Relaxed structures from a DFT study of interstitial H in amorphous In-Zn oxide (In:Zn = 1:2)

They can include metastable forms and reference structures, such as a clean host or a free molecule. Learned potentials proposed many of the starting structures, and made any amorphous part.

A periodic cell (HIn24O84Zn48, charge -1), relaxed in HSE06:
157
Lattice="12.4378 0 0 0 12.4378 0 0 0 12.4378" pbc="T T T"
O 0.007 1.969 0.134
In 2.31 2.344 0.07
Zn 4.383 7.62 0.079
O 2.084 0.199 0.228
In 11.424 8.265 0.247
In 12.423 12.204 0.199
O 10.338 11.992 0.451
O 6.513 0.866 0.692
H 7.121 7.376 0.814
O 4.58 10.728 0.895
Zn 8.37 1.561 1.031
O 7.707 10.095 1.141
Zn 10.243 5.516 1.212
Zn 5.879 3.008 1.423
O 8.479 4.678 1.437
Zn 6.367 11.501 1.396
O 3.729 3.011 1.517
O 1.659 5.896 1.643
O 9.946 7.468 1.65
Zn 2.943 11.689 1.626
Zn 1.84 7.959 1.804
Zn 11.75 2.497 1.878
In 3.7 5.299 1.947
Zn 7.152 6.037 1.905
O 4.245 7.516 2.08
O 12.397 8.442 2.104
O 10.016 1.663 2.228
O 5.691 4.856 2.314
Zn 4.072 9.449 2.349
O 11.218 4.366 2.394
O 2.215 9.983 2.385
O 12.31 11.958 2.369
Zn 10.276 12.141 2.434
O 7.405 2.448 2.606
In 8.533 8.905 2.621
O 1.102 2.598 2.772
Zn 0.369 10.166 2.985
In 9.16 3.511 3.111
O 3.05 0.371 3.295
In 0.737 4.794 3.292
O 7.205 7.463 3.307
Zn 11.166 7.464 3.277
O 6.136 12.046 3.262
Zn 1.036 0.681 3.38
O 9.264 10.81 3.424
In 3.208 2.553 3.611
O 2.847 4.694 3.834
Zn 5.364 7.736 3.832
Zn 6.481 1.456 3.946
Zn 4.501 11.682 4.138
Zn 6.08 4.59 4.243
O 4.731 9.591 4.194
O 9.663 8.008 4.341
O 5.175 2.826 4.441
O 12.324 6.44 4.388
O 8.07 4.883 4.459
Zn 7.441 11.329 4.489
O 11.996 9.748 4.755
O 9.965 2.704 4.892
Zn 8.207 6.848 4.944
O 5.259 6.248 5.072
O 2.598 7.746 5.075
O 0.486 0.697 5.218
Zn 0.733 8.18 5.226
O 0.35 3.98 5.29
Zn 3.311 5.955 5.318
In 9.886 9.863 5.299
Zn 11.784 2.266 5.423
O 7.707 9.701 5.382
O 7.364 0.606 5.46
Zn 9.214 1.108 5.629
O 2.847 2.136 5.753
In 3.516 9.483 5.927
Zn 12.26 11.431 5.855
Zn 2.407 0.232 6.008
O 4.172 11.716 6.007
O 10.2 11.937 6.011
Zn 8.484 3.869 6.051
O 1.748 10.712 6.127
In 11.825 5.563 6.309
Zn 4.674 2.961 6.358
O 6.429 4.186 6.797
In 1.67 3.483 6.863
O 3.45 4.681 6.883
Zn 6.021 6.129 6.865
O 7.756 7.106 6.889
O 12.425 7.485 6.918
O 10.014 4.861 7.007
O 8.533 2.305 7.269
In 7.285 9.289 7.305
Zn 7.108 0.868 7.448
O 11.938 2.434 7.407
O 9.818 9.497 7.403
O 2.596 8.632 7.721
O 5.126 9.74 7.698
O 5.12 1.565 7.8
O 12.135 11.548 7.918
O 0.752 5.123 7.984
O 7.695 11.495 7.987
In 4.61 11.873 8.038
Zn 8.903 6.058 8.137
Zn 11.301 8.454 8.09
In 9.889 11.594 8.084
Zn 1.391 7.043 8.249
In 1.541 10.416 8.22
In 10.159 3.115 8.395
O 2.558 12.265 8.444
O 5.267 6.839 8.526
In 0.229 0.989 8.699
In 6.723 3.42 8.678
Zn 3.829 5.435 8.668
O 1.838 2.506 8.765
O 10.207 7.113 9.115
O 10.348 1.073 9.227
Zn 3.73 2.328 9.223
In 4.008 8.456 9.181
O 8.493 4.374 9.309
O 0.3 9.125 9.348
O 7.471 8.97 9.386
O 4.833 3.975 9.507
O 7.123 1.645 9.619
Zn 0.861 4.013 9.644
O 2.642 6.64 9.706
Zn 9.376 8.759 9.749
Zn 7.047 10.911 9.752
O 11.354 3.914 10.024
Zn 6.494 7.395 10.011
O 9.965 10.643 9.98
O 5.258 11.688 10.091
Zn 11.845 10.699 10.215
O 2.843 10.215 10.283
Zn 8.823 1.013 10.425
Zn 11.042 5.898 10.412
O 0.484 12.364 10.479
Zn 2.531 12.27 10.597
O 3.733 1.469 10.98
O 5.106 8.54 10.988
O 6.93 5.958 11.134
Zn 1.442 9.123 11.13
In 5.868 1.114 11.204
O 7.795 11.971 11.151
Zn 5.258 4.758 11.285
O 1.726 4.01 11.368
Zn 4.507 10.387 11.432
Zn 11.097 2.669 11.467
O 12.366 6.818 11.511
In 8.203 4.258 11.551
O 9.538 8.643 11.722
O 9.218 2.405 11.822
O 9.712 5.707 11.796
In 1.889 6.041 11.786
O 6.33 3.275 11.938
O 12.376 10.056 12.048
In 9.056 10.665 12.074
Zn 8.395 7.143 12.242
O 3.985 5.701 12.305
O 2.41 8.041 12.357

A periodic cell (HIn24O84Zn48, charge +1), relaxed in r2SCAN:
157
Lattice="12.4378 0 0 0 12.4378 0 0 0 12.4378" pbc="T T T"
O 12.385 2.042 0.137
Zn 4.386 7.678 0.107
In 2.195 2.401 0.202
In 11.551 8.241 0.234
In 12.39 12.261 0.194
O 2.057 0.241 0.266
O 6.82 0.532 0.382
O 10.277 12.129 0.476
O 4.561 10.746 0.915
Zn 8.475 1.515 1.003
O 7.759 9.989 0.994
Zn 10.343 5.404 1.17
O 8.491 4.681 1.423
Zn 6.391 11.348 1.409
O 3.77 3.076 1.527
Zn 5.849 3.194 1.539
O 9.877 7.406 1.562
Zn 2.912 11.703 1.641
O 1.632 5.947 1.667
Zn 11.755 2.494 1.927
Zn 1.834 7.996 1.857
In 3.681 5.379 2.008
Zn 7.252 5.924 2.108
O 4.237 7.554 2.09
O 12.352 8.447 2.142
O 10.029 1.688 2.301
Zn 4.04 9.486 2.376
O 2.176 9.999 2.405
O 12.292 11.987 2.372
O 7.37 2.385 2.469
O 11.212 4.353 2.467
O 5.663 4.931 2.462
Zn 10.281 12.17 2.483
In 8.573 8.952 2.598
O 1.175 2.604 2.651
Zn 0.334 10.196 3.006
In 9.12 3.497 3.12
O 7.177 7.509 3.149
Zn 11.117 7.404 3.242
O 6.154 12.05 3.199
O 3.069 0.388 3.298
In 0.741 4.829 3.318
Zn 1.055 0.689 3.377
O 9.241 10.842 3.409
In 3.227 2.572 3.618
Zn 5.365 7.769 3.824
Zn 6.488 1.461 3.9
O 2.848 4.719 3.887
Zn 4.521 11.724 4.134
O 4.768 9.632 4.183
O 9.639 8.018 4.29
O 5.2 2.818 4.444
Zn 6.008 4.635 4.419
O 8.032 4.937 4.41
O 12.293 6.472 4.399
Zn 7.389 11.306 4.491
O 11.987 9.784 4.774
O 9.89 2.75 4.945
Zn 8.171 6.9 4.922
O 2.581 7.784 5.007
O 5.257 6.359 5.144
O 0.47 0.742 5.195
Zn 0.715 8.201 5.196
O 0.305 3.991 5.27
In 9.887 9.879 5.293
O 7.367 0.609 5.418
Zn 11.738 2.275 5.403
Zn 3.293 6.018 5.36
O 7.7 9.68 5.359
Zn 9.215 1.1 5.598
O 2.852 2.152 5.767
In 3.521 9.505 5.9
Zn 12.28 11.469 5.859
Zn 8.444 3.921 6.039
O 4.232 11.729 6.011
O 10.199 11.955 6.008
Zn 2.446 0.257 6.054
O 1.773 10.773 6.121
In 11.791 5.597 6.333
Zn 4.651 2.966 6.359
O 6.386 4.242 6.735
In 1.638 3.517 6.845
O 3.448 4.713 6.887
O 7.755 7.133 6.859
O 0.01 7.527 6.912
O 9.954 4.885 7.027
Zn 6.009 6.192 6.951
O 8.427 2.374 7.323
In 7.321 9.277 7.322
Zn 7.1 0.842 7.385
O 11.9 2.465 7.365
O 9.793 9.495 7.403
O 2.656 8.642 7.706
O 5.167 1.597 7.796
O 5.187 9.739 7.755
O 12.157 11.559 7.922
O 0.739 5.159 7.998
O 7.672 11.506 8.01
Zn 11.326 8.493 8.085
In 9.884 11.608 8.088
In 4.675 11.864 8.059
Zn 8.842 6.097 8.159
In 1.601 10.45 8.223
Zn 1.398 7.086 8.264
In 10.139 3.146 8.368
O 2.63 12.328 8.434
In 6.698 3.389 8.615
In 0.175 1.037 8.699
O 1.79 2.526 8.741
Zn 3.83 5.432 8.677
O 5.379 6.77 8.709
Zn 3.654 2.254 9.137
O 10.232 7.103 9.07
O 10.322 1.085 9.177
In 4.071 8.435 9.188
O 0.361 9.116 9.34
O 8.312 4.53 9.382
O 7.494 8.941 9.441
O 4.775 3.907 9.5
O 7.096 1.7 9.739
Zn 0.883 4.045 9.658
O 2.675 6.661 9.704
Zn 9.411 8.752 9.697
Zn 6.997 10.845 9.759
O 11.361 3.908 9.966
O 10.043 10.617 9.953
Zn 11.92 10.718 10.167
O 5.303 11.75 10.161
Zn 11.084 5.894 10.334
Zn 6.539 7.389 10.251
O 2.845 10.286 10.281
Zn 8.832 1.132 10.389
O 0.482 12.413 10.482
Zn 2.503 12.32 10.625
O 3.634 1.55 10.988
O 5.105 8.6 11.034
O 8.011 11.878 11.045
Zn 1.476 9.184 11.136
In 5.697 1.294 11.217
Zn 4.843 4.476 11.326
O 1.788 4.043 11.364
O 12.4 6.81 11.441
Zn 4.481 10.447 11.447
Zn 11.044 2.828 11.513
In 8.097 4.345 11.596
O 7.087 6.313 11.739
O 9.727 8.613 11.655
O 9.174 2.477 11.823
O 9.857 5.547 11.779
In 1.901 6.087 11.781
H 7.446 12.283 11.852
O 6.212 3.318 12.031
O 12.373 10.117 12.055
In 9.278 10.598 12.059
O 3.986 5.748 12.344
Zn 8.694 7.149 12.295
O 2.391 8.091 12.391

A periodic cell (HIn24O84Zn48, charge +1), relaxed in HSE06:
157
Lattice="12.4378 0 0 0 12.4378 0 0 0 12.4378" pbc="T T T"
O 12.363 2.023 0.121
Zn 4.368 7.625 0.076
In 2.163 2.397 0.208
In 11.623 8.261 0.246
In 12.409 12.24 0.176
O 2.06 0.253 0.297
O 6.837 0.537 0.366
O 10.315 12.094 0.441
O 4.585 10.774 0.919
Zn 8.435 1.564 0.994
O 7.787 10.024 0.988
Zn 10.273 5.425 1.201
Zn 6.416 11.388 1.429
O 3.723 3.067 1.537
O 8.44 4.699 1.456
Zn 5.824 3.202 1.566
O 9.928 7.435 1.561
O 1.597 5.915 1.683
Zn 7.042 6.054 1.722
Zn 2.929 11.71 1.663
Zn 11.709 2.496 1.898
Zn 1.877 7.965 1.912
In 3.627 5.343 2.001
O 4.204 7.53 2.073
O 12.396 8.429 2.157
O 9.982 1.682 2.297
Zn 4.075 9.47 2.304
O 12.287 11.968 2.349
O 5.623 4.965 2.424
Zn 10.267 12.151 2.433
O 7.347 2.4 2.492
O 11.174 4.338 2.464
O 2.217 10.015 2.465
In 8.559 8.957 2.575
O 1.129 2.601 2.668
Zn 0.346 10.189 2.993
In 9.087 3.518 3.135
O 7.178 7.482 3.057
Zn 11.092 7.424 3.235
O 6.162 12.061 3.244
O 3.076 0.4 3.328
Zn 1.048 0.684 3.335
In 0.693 4.814 3.33
O 9.21 10.851 3.412
In 3.206 2.576 3.636
Zn 5.389 7.744 3.778
Zn 6.482 1.48 3.934
O 2.803 4.701 3.875
O 4.75 9.597 4.138
Zn 4.529 11.705 4.15
Zn 6.036 4.664 4.348
O 9.59 8.04 4.262
O 5.187 2.85 4.425
O 12.176 6.415 4.419
O 8.043 4.885 4.484
Zn 7.381 11.335 4.557
O 11.939 9.752 4.739
Zn 8.155 6.859 4.85
O 2.467 7.727 4.878
O 9.907 2.717 4.964
O 5.253 6.363 5.126
Zn 0.605 8.136 5.149
O 0.489 0.713 5.16
O 0.319 3.997 5.308
Zn 3.293 6.009 5.321
In 9.858 9.875 5.279
Zn 11.79 2.269 5.374
O 7.69 9.717 5.426
O 7.388 0.668 5.469
Zn 9.255 1.024 5.467
In 3.32 9.48 5.663
O 2.87 2.155 5.779
Zn 12.246 11.456 5.835
Zn 2.434 0.243 5.997
O 4.168 11.587 6.02
O 10.223 11.929 6.006
Zn 8.461 3.906 6.099
O 1.688 10.749 6.065
Zn 4.69 2.979 6.361
In 11.796 5.573 6.387
O 6.333 4.226 6.779
O 7.779 7.116 6.823
In 1.678 3.531 6.859
O 3.425 4.763 6.881
Zn 6.029 6.19 6.934
O 0.06 7.496 6.921
O 9.986 4.848 7.13
O 12.017 2.35 7.343
In 7.444 9.236 7.383
O 9.817 9.487 7.389
Zn 7.161 0.914 7.477
O 8.418 2.513 7.49
O 2.833 8.714 7.605
O 5.142 1.53 7.783
O 12.175 11.514 7.93
O 0.739 5.138 8.026
O 7.786 11.577 8.047
Zn 11.35 8.483 8.056
O 5.461 9.912 8.127
In 9.929 11.609 8.106
In 4.638 11.878 8.055
Zn 8.839 6.121 8.202
In 1.641 10.409 8.164
In 10.301 3.026 8.29
Zn 1.416 7.107 8.291
O 2.563 12.319 8.369
In 0.366 0.947 8.656
O 1.831 2.536 8.746
In 6.703 3.52 8.693
Zn 3.843 5.482 8.667
O 5.4 6.797 8.703
Zn 3.693 2.245 9.131
O 10.286 7.106 9.064
O 10.34 1.067 9.2
In 4.165 8.485 9.16
O 0.443 9.082 9.291
O 4.721 3.922 9.486
O 7.583 8.844 9.497
O 7.919 4.953 9.571
O 7.048 1.783 9.748
Zn 0.87 4.009 9.672
O 2.696 6.736 9.692
Zn 9.485 8.744 9.737
Zn 6.893 10.792 9.66
O 11.329 3.88 9.949
O 10.11 10.608 9.955
Zn 11.987 10.69 10.148
O 5.263 11.828 10.214
Zn 8.777 1.137 10.334
Zn 6.566 7.305 10.311
O 2.895 10.301 10.262
Zn 11.066 5.869 10.351
O 0.537 12.398 10.483
Zn 2.549 12.306 10.673
O 3.627 1.582 11.008
O 5.123 8.578 11.047
O 7.967 11.846 10.973
Zn 1.558 9.184 11.119
In 5.692 1.293 11.233
Zn 4.701 4.357 11.339
O 1.78 4.044 11.377
Zn 4.544 10.436 11.449
Zn 11.002 2.746 11.465
O 12.385 6.785 11.463
In 8.045 4.386 11.674
O 9.812 8.661 11.689
O 9.122 2.496 11.786
O 9.814 5.558 11.782
In 1.873 6.085 11.795
H 7.439 12.239 11.771
O 0.02 10.103 12.034
In 9.259 10.624 12.01
O 6.17 3.335 12.057
O 7.051 6.438 12.058
O 3.94 5.708 12.343
Zn 8.77 7.212 12.283
O 2.378 8.068 12.415

A periodic cell (HIn24O84Zn48, charge +1), relaxed in r2SCAN:
157
Lattice="12.4378 0 0 0 12.4378 0 0 0 12.4378" pbc="T T T"
In 2.21 2.3 0.041
O 12.39 2.005 0.085
Zn 4.45 7.564 0.059
O 2.052 0.178 0.236
In 11.506 8.287 0.229
In 12.382 12.212 0.154
O 10.271 12.146 0.431
O 6.521 1.008 0.728
O 4.606 10.762 0.883
Zn 8.45 1.625 0.977
Zn 10.288 5.46 1.148
O 7.666 10.113 1.059
Zn 5.565 2.779 1.19
Zn 6.378 11.563 1.405
O 3.632 2.975 1.486
O 8.499 4.636 1.468
O 9.882 7.454 1.553
Zn 2.935 11.66 1.608
O 1.667 5.917 1.667
Zn 7.039 5.942 1.741
Zn 1.831 7.952 1.833
Zn 11.765 2.488 1.866
In 3.723 5.286 1.978
O 4.347 7.451 2.043
O 12.371 8.427 2.122
O 9.994 1.722 2.244
O 5.722 4.626 2.306
Zn 4.077 9.399 2.27
O 12.27 11.941 2.329
O 11.245 4.381 2.395
O 2.215 9.955 2.376
Zn 10.257 12.18 2.434
H 6.993 3.366 2.625
In 8.506 8.972 2.591
O 7.461 2.518 2.779
O 1.075 2.571 2.785
O 7.193 7.4 3.04
Zn 0.358 10.165 2.978
In 9.323 3.596 3.206
Zn 11.108 7.446 3.241
O 3.069 0.355 3.262
Zn 1.053 0.614 3.319
In 0.748 4.829 3.319
O 6.175 12.119 3.268
O 9.233 10.862 3.398
In 3.168 2.531 3.641
O 2.868 4.684 3.846
Zn 5.429 7.755 3.788
Zn 6.409 1.468 4.081
O 4.766 9.586 4.106
Zn 4.508 11.646 4.071
Zn 6.025 4.629 4.328
O 9.599 8.029 4.262
O 12.253 6.458 4.391
O 5.144 2.847 4.461
O 8.066 4.886 4.478
Zn 7.418 11.36 4.544
O 11.968 9.741 4.73
Zn 8.163 6.852 4.846
O 10.04 2.725 4.977
O 2.575 7.742 4.957
O 5.28 6.312 5.078
O 0.534 0.625 5.163
Zn 0.718 8.185 5.195
Zn 11.883 2.21 5.324
O 0.331 4.002 5.286
Zn 3.301 5.991 5.316
O 7.682 9.69 5.336
In 9.87 9.88 5.27
O 7.385 0.641 5.536
Zn 9.231 1.135 5.616
O 2.838 2.114 5.778
In 3.535 9.438 5.859
Zn 12.277 11.39 5.85
O 4.184 11.663 5.946
Zn 2.426 0.187 5.995
O 10.208 11.959 5.989
Zn 8.412 3.946 6.123
O 1.755 10.648 6.101
In 11.784 5.585 6.334
Zn 4.647 2.952 6.387
O 6.365 4.204 6.769
O 3.432 4.72 6.844
O 7.748 7.117 6.801
In 1.657 3.494 6.869
Zn 6.01 6.166 6.916
O 0.01 7.507 6.911
O 9.969 4.874 7.129
O 12.065 2.328 7.312
In 7.334 9.25 7.309
O 8.51 2.443 7.368
O 9.786 9.492 7.387
Zn 7.133 0.914 7.546
O 2.671 8.555 7.687
O 5.177 9.679 7.659
O 5.109 1.506 7.768
O 12.15 11.472 7.909
O 0.716 5.122 8.01
O 7.684 11.485 8.009
In 4.664 11.807 7.976
Zn 11.303 8.475 8.065
In 9.894 11.611 8.065
Zn 8.82 6.153 8.182
In 1.595 10.345 8.198
In 10.338 3.025 8.253
Zn 1.376 7.057 8.286
O 2.569 12.26 8.383
In 0.381 0.907 8.646
Zn 3.768 5.435 8.637
In 6.66 3.539 8.716
O 5.36 6.722 8.683
O 1.84 2.506 8.785
Zn 3.705 2.14 9.136
O 10.226 7.138 9.1
O 10.364 1.066 9.193
In 4.107 8.404 9.158
O 0.34 9.067 9.349
O 4.661 3.877 9.414
O 7.484 8.87 9.439
O 7.125 1.719 9.574
O 7.844 5.038 9.555
Zn 0.869 4.015 9.658
O 2.644 6.632 9.723
Zn 9.407 8.787 9.734
Zn 7.07 10.816 9.768
O 11.32 3.903 9.95
O 9.971 10.688 9.973
O 5.282 11.626 10.055
Zn 6.567 7.212 10.247
Zn 11.873 10.672 10.162
Zn 11.059 5.89 10.345
O 2.877 10.209 10.254
Zn 8.829 1.081 10.366
O 0.526 12.333 10.463
Zn 2.564 12.212 10.628
O 3.758 1.422 10.982
O 5.141 8.514 10.998
In 5.908 1.019 11.135
Zn 1.5 9.135 11.133
O 7.75 12.049 11.121
Zn 4.7 4.361 11.242
O 1.807 4.013 11.336
Zn 11.015 2.734 11.45
Zn 4.534 10.349 11.432
O 12.36 6.783 11.501
In 8.037 4.411 11.665
O 9.668 8.758 11.703
O 9.126 2.509 11.761
O 6.199 3.33 11.838
O 9.764 5.642 11.755
In 1.877 6.063 11.797
O 12.414 10.087 12.027
In 9.065 10.748 12.039
O 6.995 6.428 12.079
O 3.967 5.657 12.323
Zn 8.675 7.271 12.298
O 2.442 8.054 12.387

A periodic cell (HIn24O84Zn48, charge +1), relaxed in HSE06:
157
Lattice="12.4378 0 0 0 12.4378 0 0 0 12.4378" pbc="T T T"
In 2.21 2.301 0.026
O 12.393 2.004 0.095
Zn 4.406 7.555 0.052
O 2.05 0.192 0.233
In 11.507 8.299 0.22
In 12.394 12.211 0.159
O 10.302 12.108 0.427
O 6.5 1.006 0.713
O 4.601 10.755 0.888
Zn 8.424 1.662 0.97
O 7.688 10.127 1.067
Zn 5.547 2.783 1.183
Zn 10.274 5.47 1.177
Zn 6.369 11.559 1.41
O 3.609 2.971 1.481
O 8.493 4.635 1.472
O 9.885 7.465 1.551
Zn 2.935 11.665 1.604
O 1.656 5.903 1.671
Zn 7.03 5.94 1.731
Zn 1.813 7.944 1.819
Zn 11.761 2.49 1.87
In 3.706 5.284 1.971
O 4.327 7.448 2.042
O 12.36 8.431 2.108
O 9.976 1.719 2.23
O 5.703 4.635 2.296
Zn 4.062 9.396 2.279
O 12.281 11.948 2.331
O 11.238 4.376 2.409
O 2.208 9.953 2.366
Zn 10.262 12.176 2.422
H 6.994 3.386 2.601
In 8.51 8.973 2.586
O 7.446 2.534 2.755
O 1.054 2.578 2.832
O 7.19 7.412 3.025
Zn 0.354 10.164 2.972
In 9.321 3.583 3.205
O 3.07 0.361 3.263
Zn 1.056 0.617 3.336
In 0.74 4.825 3.326
Zn 11.113 7.468 3.256
O 6.168 12.113 3.275
O 9.235 10.855 3.401
In 3.158 2.535 3.643
O 2.863 4.683 3.833
Zn 5.423 7.749 3.78
Zn 6.415 1.47 4.065
O 4.743 9.575 4.117
Zn 4.506 11.642 4.087
Zn 6.026 4.625 4.312
O 9.586 8.041 4.253
O 12.242 6.445 4.396
O 5.138 2.843 4.45
O 8.069 4.875 4.474
Zn 7.444 11.375 4.54
O 11.955 9.73 4.727
Zn 8.161 6.849 4.837
O 10.051 2.715 4.958
O 2.57 7.735 4.991
O 5.292 6.306 5.077
O 0.538 0.619 5.181
Zn 0.709 8.175 5.213
Zn 11.9 2.225 5.335
O 0.355 4.011 5.304
Zn 3.316 5.98 5.308
In 9.862 9.877 5.273
O 7.687 9.709 5.36
O 7.395 0.658 5.519
Zn 9.243 1.139 5.642
O 2.838 2.12 5.773
In 3.509 9.44 5.856
Zn 12.268 11.385 5.854
Zn 2.417 0.187 6.004
O 4.158 11.638 5.959
O 10.206 11.947 5.998
Zn 8.427 3.942 6.124
O 1.734 10.626 6.11
In 11.804 5.572 6.343
Zn 4.655 2.943 6.38
O 6.383 4.19 6.788
O 3.443 4.715 6.848
O 7.755 7.12 6.803
In 1.677 3.495 6.872
Zn 6.029 6.154 6.916
O 0.009 7.485 6.923
O 9.991 4.868 7.124
O 12.061 2.335 7.326
In 7.336 9.255 7.312
O 8.535 2.426 7.36
O 9.798 9.492 7.385
Zn 7.129 0.915 7.531
O 2.684 8.575 7.699
O 5.192 9.692 7.684
O 5.103 1.478 7.761
O 12.152 11.483 7.918
O 0.738 5.114 8.004
O 7.705 11.497 8.002
In 4.644 11.795 7.983
Zn 11.307 8.466 8.067
In 9.9 11.604 8.065
Zn 8.838 6.146 8.178
In 1.59 10.348 8.198
In 10.338 3.026 8.257
Zn 1.392 7.055 8.282
O 2.564 12.247 8.378
In 0.367 0.91 8.643
Zn 3.788 5.435 8.64
In 6.668 3.536 8.726
O 5.373 6.729 8.687
O 1.843 2.491 8.772
Zn 3.713 2.144 9.137
O 10.221 7.146 9.113
In 4.117 8.405 9.147
O 10.358 1.068 9.186
O 0.341 9.086 9.341
O 4.678 3.877 9.42
O 7.484 8.888 9.435
O 7.912 4.967 9.54
O 7.106 1.72 9.574
Zn 0.865 3.995 9.645
O 2.653 6.631 9.72
Zn 9.401 8.799 9.738
Zn 7.074 10.845 9.749
O 11.32 3.898 9.944
O 9.973 10.693 9.969
O 5.282 11.636 10.057
Zn 11.874 10.687 10.164
Zn 6.554 7.266 10.265
O 2.875 10.225 10.263
Zn 8.818 1.088 10.355
Zn 11.053 5.891 10.357
O 0.517 12.357 10.463
Zn 2.549 12.222 10.618
O 3.763 1.428 10.981
O 5.112 8.515 10.996
In 5.906 1.014 11.13
Zn 1.502 9.139 11.123
O 7.758 12.049 11.123
Zn 4.725 4.366 11.249
O 1.784 4.009 11.338
Zn 11.019 2.723 11.443
Zn 4.53 10.354 11.429
O 12.358 6.791 11.507
In 8.054 4.414 11.655
O 9.673 8.772 11.708
O 9.126 2.512 11.754
O 6.22 3.345 11.849
O 9.775 5.627 11.772
In 1.863 6.051 11.794
O 12.423 10.089 12.022
In 9.067 10.754 12.036
O 7.018 6.431 12.052
O 3.947 5.644 12.322
Zn 8.704 7.263 12.295
O 2.418 8.034 12.378

A periodic cell (HIn24O84Zn48, charge +1), relaxed in r2SCAN:
157
Lattice="12.4378 0 0 0 12.4378 0 0 0 12.4378" pbc="T T T"
Zn 4.496 7.547 0.028
O 12.35 2.013 0.087
In 12.396 12.231 0.117
O 2.052 0.243 0.244
In 11.547 8.288 0.244
In 2.152 2.382 0.272
O 10.294 12.155 0.355
O 6.569 0.719 0.695
O 4.578 10.713 0.831
Zn 8.377 1.533 1.023
O 7.735 9.944 0.957
Zn 10.285 5.455 1.182
Zn 6.439 11.29 1.227
O 3.771 3.037 1.529
Zn 5.867 3.09 1.52
O 8.466 4.712 1.476
O 9.924 7.439 1.56
Zn 2.904 11.647 1.566
O 1.636 5.946 1.66
Zn 7.034 6.05 1.735
Zn 1.833 7.987 1.799
Zn 11.708 2.486 1.87
In 3.678 5.341 1.994
O 4.34 7.497 2.021
O 12.384 8.448 2.147
H 5.703 0.454 2.335
O 9.995 1.667 2.291
Zn 4.06 9.406 2.253
O 12.326 11.96 2.286
O 11.193 4.341 2.434
O 5.665 4.886 2.4
O 2.21 9.98 2.376
Zn 10.309 12.159 2.357
O 7.382 2.416 2.602
O 1.162 2.596 2.566
In 8.57 8.951 2.589
Zn 0.342 10.193 2.993
In 9.125 3.53 3.142
O 7.218 7.452 3.09
O 5.921 12.29 3.079
O 3.023 0.385 3.231
O 9.578 10.658 3.222
Zn 1.039 0.684 3.293
In 0.717 4.821 3.292
Zn 11.119 7.461 3.263
In 3.231 2.559 3.622
Zn 5.418 7.749 3.755
O 2.818 4.685 3.861
Zn 4.324 11.632 4.041
Zn 6.545 1.55 4.09
O 4.773 9.63 4.085
Zn 6.051 4.639 4.32
O 9.624 8.007 4.332
O 12.28 6.454 4.388
O 5.173 2.863 4.469
O 8.054 4.857 4.504
Zn 8.2 6.798 4.825
O 12.071 9.752 4.8
O 9.893 2.686 4.984
O 2.624 7.732 4.965
O 0.497 0.694 5.125
O 5.269 6.347 5.083
Zn 0.765 8.149 5.175
In 9.858 9.929 5.205
Zn 9.242 0.948 5.315
Zn 11.769 2.228 5.344
O 0.303 3.962 5.257
Zn 3.311 5.961 5.327
O 7.657 9.824 5.382
O 7.378 0.783 5.617
Zn 6.703 11.409 5.621
O 2.871 2.112 5.762
Zn 12.355 11.421 5.795
In 3.659 9.356 5.887
O 4.782 11.731 5.91
O 10.245 11.935 5.942
O 2.071 10.806 6.035
Zn 2.446 0.28 6.07
Zn 8.438 3.897 6.124
In 11.804 5.584 6.328
Zn 4.693 2.957 6.404
O 6.319 4.206 6.795
O 7.778 7.038 6.783
In 1.649 3.487 6.854
O 3.416 4.703 6.863
Zn 5.993 6.148 6.891
O 0.041 7.5 6.899
O 10.004 4.867 7.119
O 12.053 2.334 7.308
In 7.421 9.088 7.304
O 9.78 9.49 7.336
O 8.417 2.662 7.61
O 5.2 9.631 7.618
Zn 7.181 1.073 7.685
O 2.665 8.578 7.676
O 5.125 1.547 7.818
O 12.223 11.486 7.813
O 7.656 11.564 7.916
O 0.714 5.103 8.017
Zn 11.319 8.498 8.011
In 9.897 11.608 8.023
In 4.692 11.843 8.011
Zn 8.862 6.117 8.185
In 1.655 10.39 8.163
In 10.353 3.037 8.281
Zn 1.365 7.06 8.296
O 2.614 12.315 8.266
In 0.367 0.919 8.643
O 5.348 6.705 8.641
Zn 3.772 5.405 8.665
O 1.843 2.505 8.773
In 6.665 3.633 8.774
O 10.346 1.035 9.15
O 10.275 7.124 9.063
In 4.125 8.373 9.127
Zn 3.718 2.169 9.165
O 0.377 9.087 9.29
O 7.521 8.84 9.413
O 4.668 3.899 9.511
O 7.745 5.227 9.635
O 7.1 1.803 9.698
Zn 0.891 3.992 9.688
O 2.643 6.64 9.709
Zn 9.445 8.747 9.723
Zn 7.094 10.8 9.684
O 10.03 10.642 9.897
O 11.335 3.898 9.972
O 5.32 11.609 10.04
Zn 11.914 10.649 10.145
Zn 6.606 7.089 10.201
O 2.866 10.283 10.217
Zn 8.833 1.102 10.391
Zn 11.073 5.898 10.358
O 0.559 12.317 10.425
Zn 2.584 12.278 10.691
O 5.161 8.489 10.947
O 3.781 1.427 10.987
O 7.824 11.985 11.016
Zn 1.53 9.147 11.095
In 5.887 1.026 11.208
O 1.823 4 11.383
Zn 4.646 4.204 11.393
Zn 4.537 10.322 11.367
Zn 10.972 2.783 11.499
O 12.384 6.799 11.485
In 8.017 4.416 11.735
O 9.737 8.73 11.674
O 9.103 2.503 11.819
O 9.779 5.617 11.765
In 1.897 6.073 11.78
O 6.217 3.303 12.021
O 0.01 10.089 12.012
In 9.125 10.723 11.975
O 7 6.473 12.13
O 3.962 5.658 12.327
Zn 8.701 7.282 12.295
O 2.463 8.073 12.361
